Relaxed surfaces of Sm2Zr2O7 (Fd-3m)

Miller indices refer to the conventional cell with roughly a = 10.6 Å. A slab's termination, or an adsorbate's site, needn't be the most stable one. Unless it was free, the lattice is the bulk crystal's, which may come from another functional.

A (110) slab (28 O, 8 Sm and 8 Zr atoms), relaxed in r2SCAN with the first 12 atoms held:
44
Lattice="7.509 0 0 0 10.6193 0 0 0 22.969" pbc="T T F"
O 4.042 3.982 9.946
O 7.221 3.982 9.946
O 0.288 6.637 9.946
O 3.467 6.637 9.946
Sm 1.877 2.655 10.234
Zr 5.632 2.655 10.234
Zr 1.877 7.964 10.234
Sm 5.632 7.964 10.234
O 4.042 1.327 10.522
O 7.221 1.327 10.522
O 0.288 9.292 10.522
O 3.467 9.292 10.522
Zr 5.633 2.656 6.598
O 0.053 6.581 6.657
O 3.7 6.578 6.655
Sm 5.631 7.537 6.693
O 4.188 3.741 6.937
O 7.08 3.742 6.935
O 5.632 1.466 8.129
Zr 0.078 5.378 8.197
Zr 3.676 5.378 8.199
O 5.631 9.223 8.155
O 1.877 1.242 8.485
O 1.877 4.611 8.547
O 5.632 6.206 8.494
O 1.878 8.957 8.466
Sm 0.116 10.518 8.713
Sm 3.639 10.519 8.714
Sm 3.87 5.21 11.755
Sm 7.393 5.209 11.754
O 5.631 9.917 11.924
O 1.877 0.895 11.974
O 5.632 3.647 12.002
O 5.631 6.551 11.984
Zr 3.833 0.07 12.27
Zr 7.431 0.067 12.271
O 1.877 3.913 12.311
O 1.88 6.778 12.337
O 0.427 9.048 13.534
O 3.319 9.055 13.535
O 3.809 1.272 13.811
O 7.454 1.269 13.811
Sm 1.877 2.228 13.775
Zr 1.876 7.966 13.871

A (110) slab with H added as an adsorbate (1 H, 28 O, 8 Sm and 8 Zr atoms, net moment 0.3 μB), relaxed in r2SCAN with the first 16 atoms held:
45
Lattice="7.509 0 0 0 10.6193 0 0 0 22.969" pbc="T T F"
Zr 5.633 2.656 6.598
O 0.053 6.581 6.657
O 3.7 6.578 6.655
Sm 5.631 7.537 6.693
O 4.188 3.741 6.937
O 7.08 3.742 6.935
O 5.632 1.466 8.129
Zr 0.078 5.378 8.197
Zr 3.676 5.378 8.199
O 5.631 9.223 8.155
O 1.877 1.242 8.485
O 1.877 4.611 8.547
O 5.632 6.206 8.494
O 1.878 8.957 8.466
Sm 0.116 10.518 8.713
Sm 3.639 10.519 8.714
O 4.081 3.939 9.902
O 7.186 3.938 9.898
O 0.333 6.615 9.949
O 3.419 6.613 9.948
Sm 1.873 2.755 10.035
Zr 5.632 2.577 10.153
Zr 1.878 8.004 10.165
Sm 5.632 8.045 10.41
O 4.076 1.298 10.5
O 7.187 1.297 10.499
O 0.268 9.241 10.609
O 3.487 9.241 10.612
Sm 3.779 5.273 11.723
Sm 7.484 5.275 11.722
O 1.876 0.835 12.005
O 5.631 6.472 11.985
O 5.63 9.905 11.956
O 5.637 3.559 12.135
O 1.875 3.905 12.164
Zr 3.825 0.075 12.321
Zr 7.438 0.067 12.322
O 1.881 6.788 12.33
H 5.643 2.925 12.877
O 3.915 1.535 13.623
O 7.338 1.53 13.621
O 0.415 9.156 13.646
Sm 1.872 2.317 13.686
O 3.341 9.168 13.654
Zr 1.881 8.018 13.877

A (110) slab with H added as an adsorbate (1 H, 28 O, 8 Sm and 8 Zr atoms, net moment 1 μB), relaxed in r2SCAN with the first 16 atoms held:
45
Lattice="7.509 0 0 0 10.6193 0 0 0 22.969" pbc="T T F"
Zr 5.633 2.656 6.598
O 0.053 6.581 6.657
O 3.7 6.578 6.655
Sm 5.631 7.537 6.693
O 4.188 3.741 6.937
O 7.08 3.742 6.935
O 5.632 1.466 8.129
Zr 0.078 5.378 8.197
Zr 3.676 5.378 8.199
O 5.631 9.223 8.155
O 1.877 1.242 8.485
O 1.877 4.611 8.547
O 5.632 6.206 8.494
O 1.878 8.957 8.466
Sm 0.116 10.518 8.713
Sm 3.639 10.519 8.714
O 4.022 3.904 9.878
O 7.242 3.901 9.876
Sm 1.879 2.748 10.012
O 0.286 6.598 9.978
O 3.466 6.598 9.976
Zr 1.877 7.978 10.158
Sm 5.631 8.069 10.293
Zr 5.632 2.65 10.386
O 4.102 1.262 10.548
O 7.158 1.26 10.55
O 0.255 9.201 10.571
O 3.499 9.2 10.574
Sm 3.771 5.19 11.734
Sm 7.494 5.188 11.732
O 1.877 0.762 11.985
O 5.632 3.834 12.017
O 5.63 9.783 11.971
O 1.877 3.889 12.148
O 1.88 6.725 12.301
O 5.632 6.684 12.26
Zr 3.818 10.616 12.325
Zr 7.444 10.614 12.326
H 5.634 7.414 12.897
O 0.379 8.989 13.58
O 3.371 8.996 13.587
O 3.838 1.333 13.734
O 7.43 1.326 13.74
Sm 1.879 2.236 13.694
Zr 1.877 7.902 13.868

A (110) slab with H added as an adsorbate (1 H, 28 O, 8 Sm and 8 Zr atoms, net moment 1 μB), relaxed in r2SCAN with the first 16 atoms held:
45
Lattice="7.509 0 0 0 10.6193 0 0 0 22.969" pbc="T T F"
Zr 5.633 2.656 6.598
O 0.053 6.581 6.657
O 3.7 6.578 6.655
Sm 5.631 7.537 6.693
O 4.188 3.741 6.937
O 7.08 3.742 6.935
O 5.632 1.466 8.129
Zr 0.078 5.378 8.197
Zr 3.676 5.378 8.199
O 5.631 9.223 8.155
O 1.877 1.242 8.485
O 1.877 4.611 8.547
O 5.632 6.206 8.494
O 1.878 8.957 8.466
Sm 0.116 10.518 8.713
Sm 3.639 10.519 8.714
O 4.009 3.895 9.88
O 7.234 3.91 9.873
O 0.313 6.614 9.937
O 3.435 6.61 9.933
Sm 1.844 2.799 10.011
Zr 1.878 7.994 10.175
Sm 5.628 7.937 10.287
Zr 5.629 2.683 10.389
O 4.175 1.204 10.59
O 7.121 1.233 10.583
O 0.236 9.229 10.607
O 3.512 9.226 10.61
Sm 3.818 5.238 11.738
Sm 7.431 5.25 11.742
O 1.878 0.852 11.987
O 5.626 3.747 12.039
O 5.622 6.563 11.997
O 1.869 3.895 12.157
Zr 0.01 0.078 12.322
Zr 3.749 0.095 12.33
O 1.876 6.792 12.281
O 5.632 9.647 12.258
H 5.611 8.999 12.979
O 0.406 9.095 13.607
O 3.352 9.104 13.615
O 7.432 1.401 13.725
Sm 1.863 2.356 13.741
O 3.802 1.404 13.75
Zr 1.883 7.961 13.853

A (110) slab with H added as an adsorbate (1 H, 28 O, 8 Sm and 8 Zr atoms, net moment 1 μB), relaxed in r2SCAN with the first 16 atoms held:
45
Lattice="7.509 0 0 0 10.6193 0 0 0 22.969" pbc="T T F"
Zr 5.633 2.656 6.598
O 0.053 6.581 6.657
O 3.7 6.578 6.655
Sm 5.631 7.537 6.693
O 4.188 3.741 6.937
O 7.08 3.742 6.935
O 5.632 1.466 8.129
Zr 0.078 5.378 8.197
Zr 3.676 5.378 8.199
O 5.631 9.223 8.155
O 1.877 1.242 8.485
O 1.877 4.611 8.547
O 5.632 6.206 8.494
O 1.878 8.957 8.466
Sm 0.116 10.518 8.713
Sm 3.639 10.519 8.714
O 4.038 3.909 9.875
O 7.209 3.923 9.875
O 3.428 6.612 9.938
Sm 1.86 2.784 10.005
O 0.299 6.616 9.951
Zr 1.858 7.952 10.153
Zr 5.628 2.651 10.387
Sm 5.668 7.998 10.373
O 4.077 1.248 10.543
O 7.219 1.285 10.549
O 0.29 9.241 10.623
O 3.481 9.218 10.634
Sm 3.817 5.235 11.731
Sm 7.413 5.22 11.749
O 5.618 6.525 11.987
O 5.651 9.862 11.998
O 1.922 0.8 12.144
O 5.609 3.695 12.066
O 1.854 3.869 12.19
Zr 3.819 10.532 12.233
Zr 7.458 0.044 12.326
O 1.869 6.798 12.289
O 4.031 1.497 13.699
O 7.347 1.497 13.674
Sm 1.827 2.316 13.718
O 0.412 9.134 13.655
O 3.334 9.145 13.668
H 4.917 1.859 13.849
Zr 1.865 7.969 13.862

A (110) slab (28 O, 8 Sm and 8 Zr atoms), relaxed in r2SCAN with the first 16 atoms held:
44
Lattice="7.509 0 0 0 10.6193 0 0 0 22.969" pbc="T T F"
Zr 5.633 2.656 6.598
O 0.053 6.581 6.657
O 3.7 6.578 6.655
Sm 5.631 7.537 6.693
O 4.188 3.741 6.937
O 7.08 3.742 6.935
O 5.632 1.466 8.129
Zr 0.078 5.378 8.197
Zr 3.676 5.378 8.199
O 5.631 9.223 8.155
O 1.877 1.242 8.485
O 1.877 4.611 8.547
O 5.632 6.206 8.494
O 1.878 8.957 8.466
Sm 0.116 10.518 8.713
Sm 3.639 10.519 8.714
O 7.218 3.91 9.849
O 4.046 3.911 9.851
O 0.333 6.605 9.947
O 3.419 6.604 9.947
Sm 1.876 2.756 10.039
Zr 1.878 7.986 10.151
Zr 5.631 2.658 10.379
Sm 5.632 8.054 10.438
O 4.084 1.275 10.529
O 7.179 1.276 10.53
O 0.274 9.229 10.611
O 3.482 9.227 10.613
Sm 3.838 5.219 11.708
Sm 7.426 5.219 11.707
O 1.878 0.851 11.97
O 5.632 3.714 12.043
O 5.632 6.535 12.02
O 5.632 9.889 11.999
O 1.877 3.91 12.186
Zr 3.818 0.062 12.304
Zr 7.447 0.061 12.303
O 1.878 6.729 12.403
O 0.427 9.062 13.594
O 3.327 9.064 13.595
Sm 1.877 2.27 13.692
O 3.817 1.332 13.784
O 7.445 1.332 13.783
Zr 1.878 7.966 13.899
